Relaxed structures from a DFT study of C on O's site next to Zr on Hf's site in HfO2 (P21/c); on the O site with 4 Hf at 2.14 to 2.25 Å

They can include metastable forms, forms that only their symmetry keeps from distorting, and reference structures, such as a clean host or a free molecule. Many lattices were held, and may come from another functional. Learned potentials proposed many of the starting structures, and made any amorphous part.

A supercell with the defect (1 C, 47 Hf, 95 O and 1 Zr atoms, charge -2), relaxed in r2SCAN:
144
Lattice="-4.2489 10.3633 -5.2169 4.2489 10.3633 5.2169 11.0918 -5.1816 -5.2374" pbc="T T T"
Hf 7.705 5.369 -8.966
O 6.146 6.521 -7.946
O 6.646 3.872 -7.652
O 6.659 9.027 -7.735
O 8.487 11.235 -7.056
O 8.504 0.89 -7.047
O 3.351 6.062 -7.022
O 8.492 6.056 -6.997
Hf 5.083 10.145 -6.758
Hf 5.078 4.967 -6.748
Hf 7.297 2.374 -6.323
Hf 7.308 7.545 -6.329
Hf 2.181 7.557 -6.311
O -1.151 8.604 -6.058
O 8.997 -1.681 -6.022
O 3.896 3.472 -6.016
O 9.021 3.461 -6.032
O 3.908 8.641 -6.036
O 9.022 8.645 -6.035
O 10.808 -3.809 -5.373
O 10.841 1.271 -5.353
O 5.726 1.265 -5.34
O 0.639 6.426 -5.336
O 5.733 6.443 -5.338
O 10.853 6.43 -5.34
O 10.852 11.535 -5.342
O 0.615 11.612 -5.335
O 5.686 11.617 -5.347
O 6.21 3.925 -5.089
O 1.125 9.106 -5.106
O 6.226 9.111 -5.129
O 8.021 12.044 -4.475
O 8.044 1.72 -4.423
O 2.941 6.903 -4.415
O 8.037 6.911 -4.413
O -2.17 12.075 -4.437
O 2.922 12.087 -4.415
Zr 9.823 13.226 -4.188
Hf 9.777 -2.375 -4.15
Hf 4.649 2.809 -4.134
Hf 9.767 2.81 -4.148
Hf -0.47 7.987 -4.141
Hf 4.661 7.991 -4.148
Hf 9.771 7.983 -4.144
Hf -0.472 13.164 -4.136
Hf 4.65 13.167 -4.142
Hf 6.869 0.218 -3.707
Hf 11.987 0.223 -3.719
Hf 1.756 5.398 -3.701
Hf 6.866 5.399 -3.706
Hf 12 5.389 -3.691
Hf 1.75 10.575 -3.699
Hf 6.879 10.588 -3.725
Hf 11.99 10.581 -3.725
Hf 6.872 15.759 -3.703
O 8.583 -0.862 -3.424
O 3.475 4.312 -3.415
O 8.573 4.308 -3.43
O -1.607 9.497 -3.403
O 3.482 9.498 -3.435
O 8.593 9.489 -3.428
O 3.473 14.671 -3.435
O 8.552 14.68 -3.388
O 5.304 1.339 -2.73
O 10.408 1.326 -2.746
O 0.196 6.517 -2.725
O 5.297 6.516 -2.731
O 10.396 6.51 -2.738
O 0.191 11.698 -2.719
O 5.304 11.695 -2.735
O 10.448 11.684 -2.717
O 5.293 16.883 -2.734
O 5.797 -1.334 -2.508
O 10.873 3.845 -2.522
O 0.682 3.852 -2.497
O 5.783 3.85 -2.492
O 0.697 9.03 -2.495
O 5.791 9.019 -2.523
O 10.904 9.021 -2.513
O 0.673 14.204 -2.495
O 5.779 14.209 -2.503
O 2.523 0.876 -1.831
O 7.606 0.868 -1.808
O 7.609 6.045 -1.809
O 2.506 6.057 -1.81
O 12.719 6.076 -1.823
O 2.508 11.23 -1.813
O 7.621 11.242 -1.824
O 2.497 16.379 -1.818
Hf 4.218 -0.225 -1.533
Hf -0.891 4.965 -1.519
Hf 4.221 4.967 -1.519
Hf 9.333 4.963 -1.535
Hf -0.9 10.146 -1.521
Hf 4.229 10.145 -1.543
Hf 9.345 10.156 -1.547
Hf -0.884 15.323 -1.52
Hf 4.198 15.337 -1.532
Hf 1.324 2.362 -1.092
Hf 6.429 2.374 -1.09
Hf 11.549 2.366 -1.098
Hf 1.322 7.56 -1.092
Hf 6.44 7.559 -1.103
Hf 11.559 7.551 -1.103
Hf 1.323 12.729 -1.083
Hf 6.438 12.742 -1.099
Hf 1.271 17.992 -1.057
O 3.044 3.469 -0.812
O 8.145 3.458 -0.823
O 13.142 3.534 -0.841
O 3.047 8.645 -0.823
O 8.162 8.641 -0.83
O 3.05 13.808 -0.809
O 4.873 6.44 -0.122
O 9.978 6.443 -0.131
O 4.873 11.615 -0.129
O 5.353 3.923 0.114
O 10.442 3.93 0.103
O 0.249 3.955 0.107
O 0.247 9.102 0.116
O 5.37 9.11 0.06
O 10.463 9.121 0.099
O 0.262 14.247 0.121
O 5.358 14.28 0.115
C 0.254 19.481 0.075
O 2.074 6.892 0.788
O 7.182 6.911 0.794
O 12.285 6.916 0.801
O 2.088 12.058 0.796
O 7.186 12.086 0.786
O 2.127 17.204 0.789
Hf 3.797 7.993 1.073
Hf 8.906 7.99 1.07
Hf 3.795 13.163 1.088
Hf 6.005 5.41 1.539
Hf 6.005 10.571 1.501
O 2.604 4.3 1.796
O 2.596 9.456 1.804
O 7.744 9.507 1.773
O 2.607 14.643 1.818
O 4.411 6.517 2.49
O 4.461 11.699 2.482
O 4.957 9.024 2.607
Hf 3.405 10.12 3.729
